Relaxed surfaces of Mg2Sn3SSe7 (P213)

Miller indices refer to the conventional cell with roughly a = 11.0 Å. A slab's termination, or an adsorbate's site, needn't be the most stable one. Unless it was free, the lattice is the bulk crystal's, which may come from another functional.

A (100) slab (8 Mg, 4 S, 28 Se and 12 Sn atoms), relaxed in r2SCAN+rVV10:
52
Lattice="10.9543 0 0 0 10.9543 0 0 0 22.8452" pbc="T T F"
Se 1.533 6.903 6.943
Se 4.031 9.511 7.018
S 7.037 1.598 7.092
Se 9.47 4.022 7.064
Se 6.683 6.68 7.171
Se 9.58 9.753 7.277
Se 1.253 1.407 7.366
Se 4.159 4.083 7.385
Mg 1.426 9.554 7.534
Sn 4.048 6.955 7.619
Sn 9.547 1.436 7.656
Sn 6.848 4.077 7.687
Mg 5.547 0.077 8.409
Mg 0.215 5.418 8.591
Sn 9.652 9.587 9.944
Sn 1.371 1.296 10.014
Mg 6.792 6.785 9.953
Se 6.948 9.505 10.047
Se 4.058 1.424 10.14
Sn 4.158 4.141 10.069
Se 9.523 6.895 10.053
Se 9.596 1.377 10.245
S 1.506 3.96 10.192
Se 6.833 4.078 10.243
Se 4.075 6.798 10.185
Se 1.326 9.602 10.184
Se 1.358 6.854 12.6
Se 4.122 9.556 12.603
Se 6.88 1.321 12.66
Se 9.628 4.125 12.661
Se 6.896 6.901 12.705
S 9.448 9.437 12.653
Se 1.431 1.417 12.792
Se 4.007 4.028 12.798
Sn 9.584 6.773 12.831
Sn 6.796 9.619 12.776
Mg 4.162 1.308 12.892
Sn 1.302 4.11 12.901
Mg 10.739 10.896 14.255
Mg 5.408 5.554 14.436
Sn 6.906 1.478 15.226
Sn 1.408 6.914 15.189
Sn 4.106 9.554 15.158
Mg 9.528 4.077 15.312
Se 9.701 6.884 15.479
Se 6.795 9.56 15.46
Se 1.374 4.276 15.568
Se 4.271 1.203 15.674
Se 6.924 4.034 15.828
S 3.918 7.075 15.753
Se 1.484 9.499 15.781
Se 9.421 1.426 15.902
